Relaxed surfaces of CsTa18Nb4S4 (P4/mmm)

Miller indices refer to the conventional cell with roughly a = 4.7 Å, c = 24.1 Å. A slab's termination, or an adsorbate's site, needn't be the most stable one. Unless it was free, the lattice is the bulk crystal's, which may come from another functional.

A (212) slab (5 Cs, 20 Nb, 20 S and 90 Ta atoms), relaxed in r2SCAN with the first 60 atoms held:
135
Lattice="10.4962 0 0 2.0992 24.4024 0 0 0 28.6973" pbc="T T F"
Ta 6.298 24.236 12.133
Nb 3.149 17.549 12.236
Ta 2.099 4.844 12.323
S 5.248 10.931 12.326
S 8.397 16.541 12.412
Ta 11.546 22.628 12.414
Nb 10.496 9.891 12.508
Ta 7.347 3.234 12.605
Ta 6.298 20.977 12.702
Ta 5.248 8.248 12.794
Ta 2.099 1.625 12.886
Ta 11.546 19.405 12.977
Ta 10.496 6.676 13.069
Ta 7.347 0.016 13.167
Nb 6.298 17.762 13.264
Ta 5.248 5.025 13.357
S 8.397 11.112 13.36
S 11.546 16.722 13.445
Ta 4.198 22.809 13.448
Nb 3.149 10.104 13.536
Ta 10.496 3.417 13.638
Ta 9.447 21.161 13.736
Ta 8.397 8.429 13.828
Ta 5.248 1.806 13.92
Cs 6.298 14.007 13.92
Ta 4.198 19.585 14.011
Ta 3.149 6.853 14.104
Ta 10.496 0.195 14.201
Nb 9.447 17.91 14.303
Ta 8.397 5.206 14.391
S 1.05 11.292 14.394
S 4.198 16.902 14.479
Ta 7.347 22.989 14.482
Nb 6.298 10.252 14.576
Ta 3.149 3.596 14.673
Ta 2.099 21.339 14.77
Ta 1.05 8.609 14.862
Ta 8.397 1.986 14.954
Ta 7.347 19.766 15.045
Ta 6.298 7.037 15.137
Ta 3.149 0.377 15.235
Nb 2.099 18.123 15.332
Ta 1.05 5.386 15.425
S 4.198 11.473 15.428
S 7.347 17.083 15.513
Ta 10.496 23.17 15.516
Nb 9.447 10.465 15.604
Ta 6.298 3.778 15.706
Ta 5.248 21.522 15.804
Ta 4.198 8.79 15.896
Ta 1.05 2.167 15.988
Cs 2.099 14.368 15.988
Ta 10.496 19.946 16.079
Ta 9.447 7.214 16.172
Ta 6.298 0.556 16.269
Nb 5.248 18.271 16.371
Ta 4.198 5.567 16.459
S 7.347 11.654 16.462
S 10.496 17.264 16.547
Ta 3.149 23.35 16.55
S 2.972 9.492 8.093
Nb 8.472 8.598 8.632
Ta 3.427 7.238 8.839
Ta 8.523 5.798 9.104
S 6.343 9.964 9.147
Ta 3.291 4.261 9.445
Nb 1.02 9.055 9.518
Cs 4.246 13.661 9.557
Ta 2.214 22.051 9.572
Ta 8.484 2.714 9.741
Ta 6.296 7.423 9.717
Ta 1.129 6.046 9.93
Ta 2.271 19.149 9.941
Ta 3.233 1.138 10.006
S 1.871 16.731 10.032
Ta 6.328 4.398 10.231
S 9.479 10.366 10.202
Ta 10.559 23.814 10.177
Nb 4.22 9.445 10.379
Ta 1.114 2.888 10.525
Ta 5.188 22.325 10.525
Ta 10.535 20.703 10.678
Ta 6.375 1.222 10.816
Ta 9.431 7.744 10.819
Ta 4.889 19.174 10.869
Ta 4.22 6.209 11.125
Ta 3.16 24.104 11.099
S 2.112 10.699 11.247
S 5.267 16.746 11.179
Ta 9.449 4.656 11.338
Nb 10.462 17.648 11.347
Ta 8.423 22.46 11.432
Nb 7.345 9.732 11.473
Ta 4.2 3.029 11.624
Cs 10.459 13.703 11.554
Ta 2.106 8.02 11.737
Ta 3.136 20.915 11.804
Ta 9.424 1.449 11.864
Ta 8.354 19.295 11.956
Ta 7.33 6.434 12.07
Nb 2.152 10.452 16.581
Ta 9.462 3.952 16.687
Ta 8.413 21.786 16.793
Ta 4.207 2.361 16.989
Ta 7.339 8.863 16.97
Ta 3.15 20.23 17.077
Ta 2.026 7.405 17.221
Ta 9.481 0.719 17.34
Nb 8.404 18.483 17.429
Ta 7.321 5.749 17.508
Nb 5.268 10.431 17.53
Ta 6.278 23.559 17.505
S 10.693 11.504 17.698
S 3.104 17.655 17.698
Ta 2.042 4.142 17.763
Ta 10.364 9.06 17.793
Ta 11.534 21.934 17.875
Ta 7.346 2.519 18.037
Ta 6.319 20.429 18.027
Ta 5.181 7.5 18.066
Ta 2.045 0.919 18.249
Ta 10.391 5.887 18.298
Nb 11.482 18.876 18.323
Cs 8.524 14.476 18.365
Ta 5.23 4.29 18.566
Ta 9.365 23.794 18.619
S 6.262 17.842 18.697
Ta 10.448 2.763 18.817
Ta 4.193 22.125 18.831
Ta 5.174 1.112 19.112
Ta 9.38 20.772 19.148
Nb 4.231 19.345 19.27
Ta 7.204 22.406 19.715
S 9.54 18.282 19.779
Nb 7.369 19.561 20.235

A (211) slab (5 Cs, 20 Nb, 20 S and 90 Ta atoms), relaxed in r2SCAN with the first 51 atoms held:
135
Lattice="10.4962 0 0 -4.1985 24.13 0 0 0 26.7387" pbc="T T F"
Ta 9.447 0.731 11.469
Ta 0 23.231 11.611
S 2.099 10.05 11.709
Nb 7.347 9.031 11.798
Ta 5.248 21.605 11.753
Ta 2.099 7.337 11.946
Ta 0 19.936 11.899
Ta 5.248 18.345 12.038
Ta 7.347 5.743 12.085
Ta 2.099 4.077 12.23
Nb 0 16.684 12.183
S 5.248 15.632 12.275
Ta 7.347 2.449 12.373
Ta 2.099 0.822 12.515
Cs 0 12.887 12.515
Ta 3.149 23.325 12.657
Nb 0 9.089 12.846
S 5.248 10.141 12.754
Ta -2.099 21.696 12.799
Ta 3.149 20.03 12.944
Ta 5.248 7.428 12.991
Ta 0 5.838 13.13
Ta -2.099 18.437 13.084
Nb 3.149 16.742 13.232
Ta 5.248 4.169 13.276
S -2.099 15.724 13.321
Ta 0 2.542 13.418
Ta 5.248 0.913 13.56
Ta 6.298 23.414 13.703
S 8.397 10.233 13.8
Ta 1.05 21.788 13.845
Nb 3.149 9.214 13.889
Ta 8.397 7.52 14.037
Ta 6.298 20.118 13.99
Ta 1.05 18.528 14.129
Ta 3.149 5.926 14.176
Ta 8.397 4.26 14.322
Nb 6.298 16.867 14.274
S 1.05 15.815 14.366
Ta 3.149 2.632 14.464
Ta 8.397 1.004 14.606
Cs 6.298 13.069 14.606
Ta -1.05 23.507 14.748
S 1.05 10.324 14.846
Nb 6.298 9.272 14.938
Ta 4.198 21.879 14.89
Ta -1.05 20.213 15.036
Ta 1.05 7.611 15.083
Ta 6.298 6.02 15.221
Ta 4.198 18.619 15.175
Nb -1.05 16.925 15.323
Ta 5.301 1.969 8.449
S 2.966 9.177 8.431
Cs 8.209 12.782 8.517
Ta 0.02 0.402 8.605
Ta 1.086 22.968 8.727
Ta 6.438 21.381 8.846
Nb 8.507 8.187 8.89
S 6.11 15.792 8.909
Ta 1.164 19.809 8.892
Ta 3.404 6.836 8.975
Ta 8.517 5.372 9.083
Ta 6.521 18.241 9.08
Ta 3.27 3.771 9.156
Nb 1.155 16.969 9.173
Ta 3.142 0.594 9.396
Ta 8.398 2.166 9.372
S 6.357 9.545 9.496
Ta 4.256 23.029 9.531
Ta -1.028 21.451 9.636
Ta 6.286 6.931 9.841
Nb 1.014 8.574 9.802
Ta 4.291 19.782 9.777
Ta 1.133 5.534 9.947
Ta -1.043 18.385 9.887
Cs 4.034 12.718 10.048
S -0.968 15.731 10.011
Ta 6.28 3.878 10.098
Nb 4.163 16.765 10.14
Ta 1.016 2.321 10.242
Ta 6.279 0.626 10.472
S -1.019 9.833 10.596
Ta -3.155 23.17 10.616
Nb 4.221 8.845 10.685
Ta 2.104 21.507 10.729
Ta -3.139 19.929 10.93
Ta -1.048 7.127 10.981
Ta 4.205 5.563 11.145
S 2.126 15.668 11.14
Nb 7.376 16.575 11.052
Ta 2.098 18.388 11.05
Ta 9.436 4.002 11.196
Ta 4.191 2.35 11.317
Ta 1.066 4.334 15.368
Ta 6.314 2.712 15.481
S 4.178 15.939 15.452
Ta 1.074 1.091 15.636
Ta 2.092 23.622 15.744
Ta -3.154 21.978 15.893
S 4.17 10.252 16.018
Ta 2.08 20.397 15.965
Ta 9.439 5.995 16.138
Ta 4.2 7.538 16.066
Nb -1.066 9.331 16.055
Ta -3.152 18.841 16.153
Ta 4.206 4.408 16.405
Nb 2.072 17.111 16.432
S 7.314 16.178 16.526
Ta 9.434 2.757 16.566
Ta 4.13 1.219 16.716
Ta 5.174 23.683 16.846
Nb 2.127 9.148 16.977
Ta -0.043 22.129 17.001
S 7.296 10.106 17.119
Ta 7.392 7.509 17.235
Ta 5.164 20.462 17.155
Ta 2.075 6.08 17.325
Nb 5.273 17.406 17.32
Ta -0.003 19.067 17.277
Ta 7.365 4.474 17.355
Ta 7.237 1.242 17.529
Ta 2.01 2.947 17.504
S -0.054 16.482 17.626
Ta -2.185 23.777 17.643
Cs 1.609 13.288 17.806
Ta 3.014 22.2 17.793
Nb 5.152 8.894 17.971
Ta -2.225 20.634 18.016
Ta -0.241 7.599 18.109
Ta 2.885 19.148 18.133
Ta 5.175 6.166 18.246
Ta -0.141 4.673 18.26
S 0.193 9.982 18.255
Nb -2.187 17.794 18.25
S 3.317 16.828 18.702

A (102) slab (3 Cs, 12 Nb, 12 S and 54 Ta atoms), relaxed in r2SCAN with the first 56 atoms held:
81
Lattice="4.694 0 0 0 25.8067 0 0 0 34.0508" pbc="T T F"
S 0 11.201 12.562
Ta 2.347 17.64 12.557
Ta 0 24.582 12.749
Nb 2.347 12.154 12.934
Ta 0 19.161 13.151
Ta 2.347 0.333 13.357
Ta 0 13.738 13.553
Cs 0 7.781 13.746
Ta 2.347 20.684 13.746
Ta 0 1.823 13.939
Ta 2.347 15.228 14.135
Ta 0 22.207 14.341
Nb 2.347 3.407 14.558
S 2.347 10.348 14.749
Ta 0 16.786 14.743
S 0 4.36 14.93
Ta 2.347 23.728 14.935
Nb 0 11.331 15.133
Ta 2.347 18.309 15.338
Ta 0 25.289 15.544
Ta 2.347 12.884 15.739
Ta 0 19.83 15.932
Ta 2.347 0.969 16.125
Ta 0 14.371 16.32
Ta 2.347 21.352 16.527
Nb 0 2.522 16.732
S 0 9.494 16.935
Ta 2.347 15.932 16.93
S 2.347 3.506 17.116
Ta 0 22.874 17.121
Nb 2.347 10.446 17.307
Ta 0 17.453 17.524
Ta 2.347 24.432 17.729
Ta 0 12.031 17.926
Cs 0 6.073 18.118
Ta 2.347 18.976 18.118
Ta 0 0.115 18.311
Ta 2.347 13.521 18.508
Ta 0 20.5 18.713
Nb 2.347 1.699 18.93
S 2.347 8.64 19.121
Ta 0 15.078 19.116
S 0 2.652 19.302
Ta 2.347 22.02 19.307
Nb 0 9.624 19.505
Ta 2.347 16.601 19.71
Ta 0 23.581 19.917
Ta 2.347 11.177 20.112
Ta 0 18.122 20.305
Ta 2.347 25.068 20.498
Ta 0 12.664 20.693
Ta 2.347 19.644 20.899
Nb 0 0.814 21.104
Ta 2.347 14.225 21.302
S 2.347 1.798 21.488
Ta 0 21.166 21.494
S 0 13.534 8.108
Cs 0 10.254 8.5
Nb 2.347 14.135 8.815
Ta 0 15.741 9.272
Ta 2.347 17.034 9.886
S 2.347 12.092 10.329
Ta 0 18.575 10.469
Nb 0 13.107 10.782
Ta 2.347 20.021 11.053
Ta 2.347 14.662 11.401
Ta 0 21.521 11.659
Ta 0 16.146 12.011
Ta 2.347 23.076 12.247
Ta 0 15.73 21.8
Ta 2.347 22.661 22.035
Ta 2.347 17.288 22.387
Ta 0 24.145 22.67
Ta 0 18.794 22.992
Nb 2.347 25.752 23.294
Ta 2.347 20.246 23.576
S 0 0.829 23.67
Ta 0 21.779 24.168
Ta 2.347 23.085 24.775
Nb 0 24.718 25.266
S 2.347 25.234 25.978
